Relaxed structures from a DFT study of CHCHCCC adsorbed on Ni/Si-terminated NiSi(111)

They can include metastable forms and reference structures, such as a clean host or a free molecule. Learned potentials proposed many of the starting structures, and made any amorphous part.

A slab (C5H2Ni42Si48), relaxed in rev-vdW-DF2 with the first 51 atoms held:
97
Lattice="12.2077 0 0 -3.6401 9.4845 0 0 0 25" pbc="T T F"
Si 10.925 0.632 6
Si 5.643 3.794 6
Si 0.36 6.955 6
Ni 10.224 2.833 6.214
Ni 4.942 5.995 6.214
Ni -0.341 9.156 6.214
Si 5.426 0.475 6.349
Si 0.144 3.637 6.349
Si 7.069 6.798 6.349
Si 1.746 1.488 6.425
Si 8.671 4.65 6.425
Si 3.389 7.811 6.425
Ni 3.874 2.291 6.56
Ni -1.409 5.453 6.56
Ni 5.516 8.614 6.56
Si 8.455 1.331 6.774
Si 3.172 4.492 6.774
Si -2.11 7.654 6.774
Ni 6.365 2.25 7.511
Ni 1.083 5.412 7.511
Ni 8.008 8.573 7.511
Ni -0.119 1.743 7.78
Ni 6.806 4.905 7.78
Ni 1.523 8.066 7.78
Si 9.998 2.662 8.517
Si 4.716 5.824 8.517
Si -0.567 8.985 8.517
Ni 2.372 1.702 8.731
Ni 9.297 4.863 8.731
Ni 4.015 8.025 8.731
Si 6.102 0.357 8.942
Si 4.499 2.505 8.866
Si 0.82 3.518 8.942
Si -0.783 5.667 8.866
Si 7.745 6.68 8.942
Si 6.142 8.828 8.866
Ni 8.229 1.16 9.077
Ni 2.947 4.321 9.077
Ni -2.336 7.483 9.077
Si 0.603 0.2 9.291
Si 7.528 3.361 9.291
Si 2.246 6.522 9.291
Ni 10.721 1.119 10.028
Ni 5.438 4.28 10.028
Ni 0.156 7.441 10.028
Ni 4.236 0.612 10.296
Ni -1.046 3.773 10.296
Ni 5.879 6.934 10.296
Si 2.147 1.531 11.033
Si 9.072 4.692 11.033
Si 3.789 7.854 11.033
Ni 6.698 0.56 11.207
Ni 8.347 6.892 11.241
Ni 1.437 3.728 11.268
Si 8.831 1.367 11.362
Si 3.588 4.519 11.39
Si -0.097 5.546 11.433
Si -1.704 7.688 11.413
Si 6.776 8.713 11.479
Si 5.177 2.362 11.586
Ni 7.292 3.204 11.593
Ni 2.041 6.34 11.601
Ni -3.268 9.461 11.556
Si -0.294 2.201 11.807
Si 6.607 5.404 11.835
Si 1.292 8.555 11.809
Ni 9.828 3.103 12.427
Ni 4.51 6.351 12.569
Ni -1.989 5.719 12.722
Ni -0.896 9.445 12.72
Ni 4.854 9.022 12.799
Ni 3.284 2.632 12.907
Si 6.463 0.317 13.601
Ni 0.484 5.676 13.646
Si 7.976 7.054 13.566
Si 1.236 3.457 13.653
Ni 7.272 9.143 13.709
Si 7.871 3.023 13.836
Si 0.847 0.459 13.859
Ni -0.631 2.093 14.043
Ni 5.673 2.658 13.959
Si 4.094 4.525 13.963
Si 2.574 6.516 13.973
Ni 1.08 8.25 14.024
Si 9.44 1.336 14.061
Ni 6.325 5.346 14.099
Si -1.024 7.427 14.055
Si -1.165 4.233 14.33
Si 4.149 0.974 14.354
Si 5.628 7.552 14.373
C 9.534 6.603 14.499
C 9.462 5.22 14.789
C 8.169 4.529 14.89
C 5.927 3.871 15.536
C 7.109 4.62 15.85
H 5.141 3.901 16.302
H 7.185 5.232 16.756

A slab (C5H2Ni42Si48), relaxed in rev-vdW-DF2 with the first 51 atoms held:
97
Lattice="12.2077 0 0 -3.6401 9.4845 0 0 0 25" pbc="T T F"
Si 10.925 0.632 6
Si 5.643 3.794 6
Si 0.36 6.955 6
Ni 10.224 2.833 6.214
Ni 4.942 5.995 6.214
Ni -0.341 9.156 6.214
Si 5.426 0.475 6.349
Si 0.144 3.637 6.349
Si 7.069 6.798 6.349
Si 1.746 1.488 6.425
Si 8.671 4.65 6.425
Si 3.389 7.811 6.425
Ni 3.874 2.291 6.56
Ni -1.409 5.453 6.56
Ni 5.516 8.614 6.56
Si 8.455 1.331 6.774
Si 3.172 4.492 6.774
Si -2.11 7.654 6.774
Ni 6.365 2.25 7.511
Ni 1.083 5.412 7.511
Ni 8.008 8.573 7.511
Ni -0.119 1.743 7.78
Ni 6.806 4.905 7.78
Ni 1.523 8.066 7.78
Si 9.998 2.662 8.517
Si 4.716 5.824 8.517
Si -0.567 8.985 8.517
Ni 2.372 1.702 8.731
Ni 9.297 4.863 8.731
Ni 4.015 8.025 8.731
Si 6.102 0.357 8.942
Si 4.499 2.505 8.866
Si 0.82 3.518 8.942
Si -0.783 5.667 8.866
Si 7.745 6.68 8.942
Si 6.142 8.828 8.866
Ni 8.229 1.16 9.077
Ni 2.947 4.321 9.077
Ni -2.336 7.483 9.077
Si 0.603 0.2 9.291
Si 7.528 3.361 9.291
Si 2.246 6.522 9.291
Ni 10.721 1.119 10.028
Ni 5.438 4.28 10.028
Ni 0.156 7.441 10.028
Ni 4.236 0.612 10.296
Ni -1.046 3.773 10.296
Ni 5.879 6.934 10.296
Si 2.147 1.531 11.033
Si 9.072 4.692 11.033
Si 3.789 7.854 11.033
Ni 8.368 6.882 11.207
Ni 6.711 0.53 11.254
Si 8.87 1.361 11.444
Si 5.203 2.373 11.45
Ni 1.404 3.731 11.367
Si 3.558 4.512 11.408
Si -0.139 5.563 11.425
Si -1.713 7.665 11.384
Si 6.79 8.68 11.521
Ni 0.359 0.013 11.579
Ni 7.324 3.169 11.594
Ni 2.053 6.363 11.561
Si -0.365 2.208 11.784
Si 6.642 5.387 11.778
Si 1.264 8.547 11.841
Ni 4.554 6.317 12.504
Ni 9.767 3.179 12.617
Ni -0.858 9.431 12.588
Ni 3.321 2.559 12.762
Ni -1.993 5.833 12.893
Ni 4.873 8.944 12.894
Ni 0.819 5.46 13.437
Si 6.495 0.336 13.633
Si 8.155 6.674 13.585
Ni 5.69 2.548 13.722
Ni 7.271 8.896 13.756
Si 0.816 0.17 13.939
Si 1.412 2.981 13.89
Si 4.233 4.386 13.933
Si 2.818 6.884 13.907
Ni -0.608 1.932 14.01
Si 7.814 3.213 13.985
Ni 6.428 5.057 13.979
Si 9.406 1.273 14.057
Si -1.398 7.675 14.083
Ni 1.011 8.235 14.076
Si -1.01 4.232 14.246
Si 4.117 0.991 14.255
Si 5.794 7.233 14.345
C 2.78 5.219 14.81
C 1.576 4.505 15.064
C 0.309 5.139 15.346
C -0.436 7.535 15.669
C 0.226 6.387 16.069
H -0.512 8.345 16.402
H 0.759 6.403 17.031

A slab (C5H2Ni42Si48), relaxed in rev-vdW-DF2 with the first 51 atoms held:
97
Lattice="12.2077 0 0 -3.6401 9.4845 0 0 0 25" pbc="T T F"
Si 10.925 0.632 6
Si 5.643 3.794 6
Si 0.36 6.955 6
Ni 10.224 2.833 6.214
Ni 4.942 5.995 6.214
Ni -0.341 9.156 6.214
Si 5.426 0.475 6.349
Si 0.144 3.637 6.349
Si 7.069 6.798 6.349
Si 1.746 1.488 6.425
Si 8.671 4.65 6.425
Si 3.389 7.811 6.425
Ni 3.874 2.291 6.56
Ni -1.409 5.453 6.56
Ni 5.516 8.614 6.56
Si 8.455 1.331 6.774
Si 3.172 4.492 6.774
Si -2.11 7.654 6.774
Ni 6.365 2.25 7.511
Ni 1.083 5.412 7.511
Ni 8.008 8.573 7.511
Ni -0.119 1.743 7.78
Ni 6.806 4.905 7.78
Ni 1.523 8.066 7.78
Si 9.998 2.662 8.517
Si 4.716 5.824 8.517
Si -0.567 8.985 8.517
Ni 2.372 1.702 8.731
Ni 9.297 4.863 8.731
Ni 4.015 8.025 8.731
Si 6.102 0.357 8.942
Si 4.499 2.505 8.866
Si 0.82 3.518 8.942
Si -0.783 5.667 8.866
Si 7.745 6.68 8.942
Si 6.142 8.828 8.866
Ni 8.229 1.16 9.077
Ni 2.947 4.321 9.077
Ni -2.336 7.483 9.077
Si 0.603 0.2 9.291
Si 7.528 3.361 9.291
Si 2.246 6.522 9.291
Ni 10.721 1.119 10.028
Ni 5.438 4.28 10.028
Ni 0.156 7.441 10.028
Ni 4.236 0.612 10.296
Ni -1.046 3.773 10.296
Ni 5.879 6.934 10.296
Si 2.147 1.531 11.033
Si 9.072 4.692 11.033
Si 3.789 7.854 11.033
Ni 6.718 0.566 11.228
Ni 8.367 6.885 11.186
Ni 1.419 3.732 11.279
Si 8.858 1.363 11.395
Si 3.568 4.522 11.389
Si -1.706 7.689 11.397
Si 5.167 2.377 11.5
Si -0.13 5.547 11.468
Si 6.816 8.692 11.468
Ni 0.381 0.004 11.572
Ni 7.312 3.203 11.643
Ni 2.01 6.336 11.59
Si -0.313 2.213 11.784
Si 6.602 5.406 11.814
Si 1.312 8.556 11.796
Ni 2.848 0.002 12.534
Ni 9.799 3.139 12.553
Ni 4.435 6.294 12.609
Ni -2.028 5.824 12.796
Ni 4.911 8.945 12.792
Ni 3.266 2.652 12.863
Si 6.523 0.287 13.623
Si 8.208 6.729 13.556
Ni 5.702 2.533 13.727
Si 1.182 3.506 13.68
Ni 0.375 5.714 13.702
Ni 7.384 8.905 13.698
Si 0.957 0.102 13.937
Si 9.553 1.172 14.017
Ni -0.489 1.906 13.98
Si 7.962 2.917 13.959
Ni 6.395 5.201 14.038
Si 2.495 6.481 13.95
Si -1.117 7.593 14.022
Ni 1.08 8.252 14.001
Si 3.899 4.439 14.125
Si 5.805 7.371 14.208
Si 4.122 0.956 14.271
Si -1.273 4.175 14.298
C 5.239 3.996 15.299
C 7.847 3.961 15.521
C 6.469 4.009 15.701
C 10.247 4.363 16.021
C 8.923 4.353 16.383
H -1.244 4.641 16.803
H 8.651 4.654 17.402

A slab (C5H2Ni42Si48), relaxed in rev-vdW-DF2 with the first 51 atoms held:
97
Lattice="12.2077 0 0 -3.6401 9.4845 0 0 0 25" pbc="T T F"
Si 10.925 0.632 6
Si 5.643 3.794 6
Si 0.36 6.955 6
Ni 10.224 2.833 6.214
Ni 4.942 5.995 6.214
Ni -0.341 9.156 6.214
Si 5.426 0.475 6.349
Si 0.144 3.637 6.349
Si 7.069 6.798 6.349
Si 1.746 1.488 6.425
Si 8.671 4.65 6.425
Si 3.389 7.811 6.425
Ni 3.874 2.291 6.56
Ni -1.409 5.453 6.56
Ni 5.516 8.614 6.56
Si 8.455 1.331 6.774
Si 3.172 4.492 6.774
Si -2.11 7.654 6.774
Ni 6.365 2.25 7.511
Ni 1.083 5.412 7.511
Ni 8.008 8.573 7.511
Ni -0.119 1.743 7.78
Ni 6.806 4.905 7.78
Ni 1.523 8.066 7.78
Si 9.998 2.662 8.517
Si 4.716 5.824 8.517
Si -0.567 8.985 8.517
Ni 2.372 1.702 8.731
Ni 9.297 4.863 8.731
Ni 4.015 8.025 8.731
Si 6.102 0.357 8.942
Si 4.499 2.505 8.866
Si 0.82 3.518 8.942
Si -0.783 5.667 8.866
Si 7.745 6.68 8.942
Si 6.142 8.828 8.866
Ni 8.229 1.16 9.077
Ni 2.947 4.321 9.077
Ni -2.336 7.483 9.077
Si 0.603 0.2 9.291
Si 7.528 3.361 9.291
Si 2.246 6.522 9.291
Ni 10.721 1.119 10.028
Ni 5.438 4.28 10.028
Ni 0.156 7.441 10.028
Ni 4.236 0.612 10.296
Ni -1.046 3.773 10.296
Ni 5.879 6.934 10.296
Si 2.147 1.531 11.033
Si 9.072 4.692 11.033
Si 3.789 7.854 11.033
Ni 6.727 0.576 11.181
Ni 1.44 3.73 11.234
Ni 8.355 6.883 11.255
Si 8.883 1.39 11.389
Si 5.113 2.435 11.435
Si 3.565 4.554 11.416
Si -1.7 7.691 11.404
Si 6.835 8.706 11.434
Si -0.107 5.537 11.479
Ni 0.402 0.024 11.6
Ni 7.29 3.134 11.589
Ni 2.025 6.378 11.629
Si -0.329 2.24 11.808
Si 6.584 5.378 11.829
Si 1.336 8.584 11.8
Ni 4.483 6.32 12.536
Ni 2.862 0.011 12.603
Ni 9.693 3.13 12.713
Ni 4.942 8.915 12.702
Ni -2.014 5.755 12.829
Ni 3.257 2.695 12.873
Si 6.577 0.98 13.383
Si 1.221 3.475 13.621
Si 8.184 6.637 13.635
Ni 7.433 8.84 13.649
Ni 5.657 2.932 13.7
Ni 0.391 5.713 13.723
Si 7.818 3.753 13.851
Si 0.969 0.125 13.969
Si 9.631 1.136 14.023
Ni -0.485 1.903 14.017
Si -1.159 7.55 13.986
Ni 1.014 8.263 13.992
Si 4.118 4.553 14.1
Ni 6.272 5.328 14.073
Si 2.527 6.284 14.102
Si 4.313 1.093 14.221
Si -1.096 4.113 14.331
Si 5.727 7.473 14.352
C 7.97 0.42 14.462
C 4.151 8.531 14.75
C 2.855 7.906 14.996
C 0.899 9.482 15.749
C 1.767 8.375 15.89
H 0.06 9.455 16.46
H 1.46 7.65 16.659

A slab (C5H2Ni42Si48), relaxed in rev-vdW-DF2 with the first 51 atoms held:
97
Lattice="12.2077 0 0 -3.6401 9.4845 0 0 0 25" pbc="T T F"
Si 10.925 0.632 6
Si 5.643 3.794 6
Si 0.36 6.955 6
Ni 10.224 2.833 6.214
Ni 4.942 5.995 6.214
Ni -0.341 9.156 6.214
Si 5.426 0.475 6.349
Si 0.144 3.637 6.349
Si 7.069 6.798 6.349
Si 1.746 1.488 6.425
Si 8.671 4.65 6.425
Si 3.389 7.811 6.425
Ni 3.874 2.291 6.56
Ni -1.409 5.453 6.56
Ni 5.516 8.614 6.56
Si 8.455 1.331 6.774
Si 3.172 4.492 6.774
Si -2.11 7.654 6.774
Ni 6.365 2.25 7.511
Ni 1.083 5.412 7.511
Ni 8.008 8.573 7.511
Ni -0.119 1.743 7.78
Ni 6.806 4.905 7.78
Ni 1.523 8.066 7.78
Si 9.998 2.662 8.517
Si 4.716 5.824 8.517
Si -0.567 8.985 8.517
Ni 2.372 1.702 8.731
Ni 9.297 4.863 8.731
Ni 4.015 8.025 8.731
Si 6.102 0.357 8.942
Si 4.499 2.505 8.866
Si 0.82 3.518 8.942
Si -0.783 5.667 8.866
Si 7.745 6.68 8.942
Si 6.142 8.828 8.866
Ni 8.229 1.16 9.077
Ni 2.947 4.321 9.077
Ni -2.336 7.483 9.077
Si 0.603 0.2 9.291
Si 7.528 3.361 9.291
Si 2.246 6.522 9.291
Ni 10.721 1.119 10.028
Ni 5.438 4.28 10.028
Ni 0.156 7.441 10.028
Ni 4.236 0.612 10.296
Ni -1.046 3.773 10.296
Ni 5.879 6.934 10.296
Si 2.147 1.531 11.033
Si 9.072 4.692 11.033
Si 3.789 7.854 11.033
Ni 1.44 3.699 11.225
Ni 6.733 0.572 11.253
Ni 8.345 6.864 11.252
Si 8.869 1.332 11.425
Si 3.579 4.495 11.42
Si -1.737 7.669 11.424
Si 5.157 2.369 11.478
Si -0.094 5.529 11.467
Si 6.831 8.686 11.548
Ni 0.39 0.009 11.589
Ni 7.293 3.162 11.597
Ni 2.037 6.321 11.582
Si 1.381 8.544 11.731
Si -0.365 2.239 11.779
Si 6.598 5.38 11.774
Ni 9.744 3.149 12.54
Ni -0.738 9.45 12.504
Ni 4.499 6.284 12.573
Ni -1.964 5.772 12.828
Ni 3.226 2.566 12.86
Ni 4.959 8.938 12.924
Si 6.511 0.238 13.65
Si 1.225 3.51 13.603
Ni 5.643 2.433 13.716
Ni 0.435 5.703 13.723
Si 1.063 0.609 13.764
Si 8.295 5.837 13.844
Ni 7.375 9.127 13.835
Ni 6.279 4.881 13.925
Ni 1.183 8.125 13.886
Ni -0.601 2.062 13.987
Si 7.765 3.131 13.976
Si 4.106 4.327 14.026
Si 2.575 6.317 13.965
Si -1.016 7.552 13.958
Si 9.435 1.323 14.062
Si 4.127 0.852 14.303
Si -1.155 4.195 14.328
Si 5.944 7.199 14.284
C 7.832 7.405 14.816
C 8.685 8.368 15.138
C -2.145 8.736 15.146
C 3.425 0.574 16.017
C -1.369 9.369 16.233
H 3.953 0.979 16.885
H -1.768 9.26 17.248
